Relaxed structures: P-3m1 PtSe2(0001) on P21/c Ba2Bi2O5(011)

6 cells of PtSe2(0001) on 1 of Ba2Bi2O5(011), with [11-20] along [100]; the film is strained by +2.6% and −4.9% in the plane and +2.2% along its normal. The learned potential PET-MAD placed the film on the substrate, for up to three pairs of terminations. DFT then relaxed up to 6 Å on each side of the interface, with the rest of the substrate held and the rest of the film rigid, and the same atoms of each slab alone.

The interface (16 Ba, 16 Bi, 40 O, 18 Pt and 36 Se atoms), relaxed in r2SCAN+rVV10:
126
Lattice="7.3395 0 0 1.1174 9.6171 0 0 0 48" pbc="T T F"
Bi 5.075 7.876 7.189
O 3.095 3.049 7.595
O 3.855 9.493 7.578
Ba 1.453 7.407 7.752
Bi 4.454 1.679 8.146
O 0.737 5.003 8.05
Ba 0.883 2.091 8.238
O 3.856 6.729 8.343
O 6.433 8.232 8.729
O 5.772 3.212 9.097
Ba 3.237 4.606 9.658
Bi 6.885 4.982 9.707
O 0.466 0.103 9.86
O 3.475 1.536 10.018
O 1.349 6.823 10.356
Ba 3.912 8.562 10.434
O 0.916 3.787 10.7
Bi 7.625 8.51 10.895
Bi 4.978 1.915 11.791
O 4.225 6.627 12.103
Ba 1.321 1.837 12.263
O 3.883 3.645 12.26
O 1.781 8.732 12.612
O 3.658 0.747 12.894
Bi 5.538 5.274 12.953
Ba 1.88 5.733 12.985
O 6.222 2.215 13.677
O 6.781 7.023 13.677
Ba 4.342 8.313 14.37
Bi 8.023 8.772 14.402
O 1.446 3.682 14.461
O 4.441 5.314 14.743
O 1.222 0.784 15.095
Ba 3.783 2.592 15.092
O 2.005 7.447 15.285
Bi 7.464 2.516 15.547
Bi 6.097 5.614 16.488
O 4.217 0.683 16.749
Ba 2.439 5.539 16.942
O 5 7.346 16.939
O 1.781 2.816 17.291
O 4.776 4.449 17.574
Bi 6.656 8.975 17.633
Ba 2.997 9.435 17.664
O 6.781 1.107 18.357
O 7.339 5.916 18.357
Ba 4.342 2.397 19.05
Bi 0.684 2.857 19.081
O 2.564 7.383 19.14
O 5.559 9.015 19.422
O 2.334 4.497 19.785
Ba 4.906 6.257 19.77
O 1.999 1.51 19.915
Bi 1.236 6.218 20.24
Bi 7.077 9.255 21.141
O 5.309 4.326 21.336
Ba 3.473 9.167 21.541
O 4.875 1.316 21.667
O 2.749 6.554 22.035
O 5.789 8.018 22.162
Bi 6.652 3.142 22.371
Ba 2.98 3.557 22.381
O 7.767 4.93 22.96
O 8.225 9.528 23.206
O 2.36 1.413 23.584
Ba 5.302 6.077 23.821
Bi 1.714 6.477 23.88
O 5.434 3.142 24.008
Ba 4.739 0.68 24.289
O 3.477 8.294 24.355
O 3.064 5.128 24.535
Bi 1.123 0.291 24.737
Se 0.723 4.635 27.333
Se 4.387 4.619 27.338
Se 5.99 7.842 27.333
Se 2.833 1.45 27.383
Se 6.429 1.443 27.388
Se 2.304 7.807 27.367
Pt 0.931 2.515 28.685
Pt 4.605 2.516 28.737
Pt 2.526 5.699 28.688
Pt 6.198 5.701 28.677
Pt 4.119 8.915 28.673
Pt 7.793 8.909 28.693
Se 1.144 0.371 29.998
Se 4.801 0.363 30.028
Se 2.723 3.585 30.026
Se 6.426 3.608 30.008
Se 4.331 6.787 29.995
Se 8.008 6.788 30.008
Se 3.058 1.526 32.84
Se 6.728 1.526 32.84
Se 0.984 4.731 32.84
Se 4.654 4.731 32.84
Se 2.58 7.937 32.84
Se 6.249 7.937 32.84
Pt 1.189 2.602 34.172
Pt 4.859 2.602 34.172
Pt 2.785 5.807 34.172
Pt 6.454 5.807 34.172
Pt 4.38 9.013 34.172
Pt 8.05 9.013 34.172
Se 1.394 0.472 35.504
Se 5.064 0.472 35.504
Se 2.99 3.678 35.504
Se 6.66 3.678 35.504
Se 0.916 6.884 35.504
Se 4.586 6.884 35.504
Se 3.283 1.552 38.236
Se 6.953 1.552 38.236
Se 1.209 4.758 38.236
Se 4.879 4.758 38.236
Se 2.805 7.964 38.236
Se 6.475 7.964 38.236
Pt 1.424 2.628 39.551
Pt 5.093 2.628 39.551
Pt 3.019 5.833 39.551
Pt 6.689 5.833 39.551
Pt 4.615 9.039 39.551
Pt 8.285 9.039 39.551
Se 1.634 0.5 40.89
Se 5.304 0.5 40.89
Se 3.23 3.706 40.89
Se 6.899 3.706 40.89
Se 1.156 6.912 40.89
Se 4.825 6.912 40.89

The slab of P21/c Ba2Bi2O5(011) alone (16 Ba, 16 Bi and 40 O atoms), relaxed in r2SCAN+rVV10:
72
Lattice="7.3395 0 0 1.1174 9.6171 0 0 0 30.72" pbc="T T F"
Bi 5.075 7.876 6.527
O 3.095 3.049 6.933
O 3.855 9.493 6.916
Ba 1.453 7.407 7.09
O 0.737 5.003 7.388
Bi 4.454 1.679 7.483
Ba 0.883 2.091 7.576
O 3.856 6.729 7.681
O 6.433 8.232 8.067
O 5.772 3.212 8.435
Ba 3.237 4.606 8.996
Bi 6.885 4.982 9.045
O 0.466 0.103 9.198
O 3.475 1.536 9.356
O 1.349 6.823 9.694
Ba 3.912 8.562 9.771
O 0.916 3.787 10.037
Bi 7.625 8.51 10.232
Bi 4.978 1.915 11.129
O 4.225 6.627 11.441
Ba 1.321 1.837 11.601
O 3.883 3.645 11.598
O 1.781 8.732 11.95
O 3.658 0.747 12.232
Bi 5.538 5.274 12.291
Ba 1.88 5.733 12.323
O 6.222 2.215 13.015
O 6.781 7.023 13.015
Ba 4.342 8.313 13.708
Bi 8.023 8.772 13.739
O 1.446 3.682 13.799
O 4.441 5.314 14.081
O 1.222 0.784 14.433
Ba 3.783 2.592 14.43
O 2.005 7.447 14.623
Bi 7.464 2.516 14.885
Bi 6.097 5.614 15.826
O 4.217 0.683 16.087
Ba 2.439 5.539 16.28
O 5 7.346 16.277
O 1.781 2.816 16.629
O 4.776 4.449 16.912
Bi 6.656 8.975 16.971
Ba 2.997 9.435 17.002
O 6.781 1.107 17.695
O 7.339 5.916 17.695
Ba 4.342 2.397 18.387
Bi 0.684 2.857 18.419
O 2.564 7.383 18.478
O 5.559 9.015 18.76
O 2.326 4.497 19.122
Ba 4.892 6.256 19.098
O 1.997 1.513 19.269
Bi 1.23 6.221 19.579
Bi 7.053 9.247 20.484
O 5.287 4.313 20.673
Ba 3.44 9.176 20.922
O 4.844 1.297 21.028
O 2.748 6.581 21.359
O 5.766 8.022 21.507
Bi 6.661 3.127 21.67
Ba 2.958 3.499 21.696
O 7.775 4.905 22.237
O 8.239 9.528 22.627
O 2.369 1.373 23.026
Ba 5.294 6.024 23.091
Bi 1.74 6.439 23.211
O 5.482 3.118 23.333
Ba 4.774 0.715 23.628
O 3.089 5.067 23.778
O 3.447 8.231 23.785
Bi 1.131 0.244 24.174

The strained slab of P-3m1 PtSe2(0001) alone (18 Pt and 36 Se atoms), relaxed in r2SCAN+rVV10:
54
Lattice="7.3395 0 0 1.1174 9.6171 0 0 0 26.88" pbc="T T F"
Se 2.791 1.431 6.726
Se 6.461 1.431 6.726
Se 0.716 4.637 6.726
Se 4.386 4.638 6.726
Se 2.312 7.843 6.726
Se 5.983 7.843 6.726
Pt 0.929 2.51 8.062
Pt 4.599 2.51 8.062
Pt 2.524 5.715 8.063
Pt 6.194 5.716 8.063
Pt 4.12 8.921 8.062
Pt 7.79 8.921 8.063
Se 1.142 0.382 9.378
Se 4.811 0.382 9.378
Se 2.738 3.587 9.378
Se 6.408 3.588 9.378
Se 4.333 6.793 9.379
Se 8.003 6.793 9.379
Se 3.025 1.472 12.104
Se 6.695 1.472 12.104
Se 0.951 4.678 12.104
Se 4.621 4.678 12.104
Se 2.547 7.884 12.104
Se 6.216 7.884 12.104
Pt 1.156 2.548 13.437
Pt 4.826 2.548 13.437
Pt 2.752 5.754 13.437
Pt 6.421 5.754 13.437
Pt 4.347 8.96 13.437
Pt 8.017 8.96 13.437
Se 1.361 0.419 14.769
Se 5.031 0.419 14.769
Se 2.957 3.625 14.769
Se 6.627 3.625 14.769
Se 0.883 6.83 14.769
Se 4.553 6.83 14.769
Se 3.25 1.499 17.5
Se 6.92 1.499 17.5
Se 1.176 4.705 17.5
Se 4.846 4.705 17.5
Se 2.772 7.91 17.5
Se 6.442 7.91 17.5
Pt 1.391 2.574 18.816
Pt 5.06 2.574 18.816
Pt 2.986 5.78 18.816
Pt 6.656 5.78 18.816
Pt 4.582 8.986 18.816
Pt 8.252 8.986 18.816
Se 1.601 0.447 20.154
Se 5.271 0.447 20.154
Se 3.197 3.652 20.154
Se 6.866 3.652 20.154
Se 1.123 6.858 20.154
Se 4.792 6.858 20.154
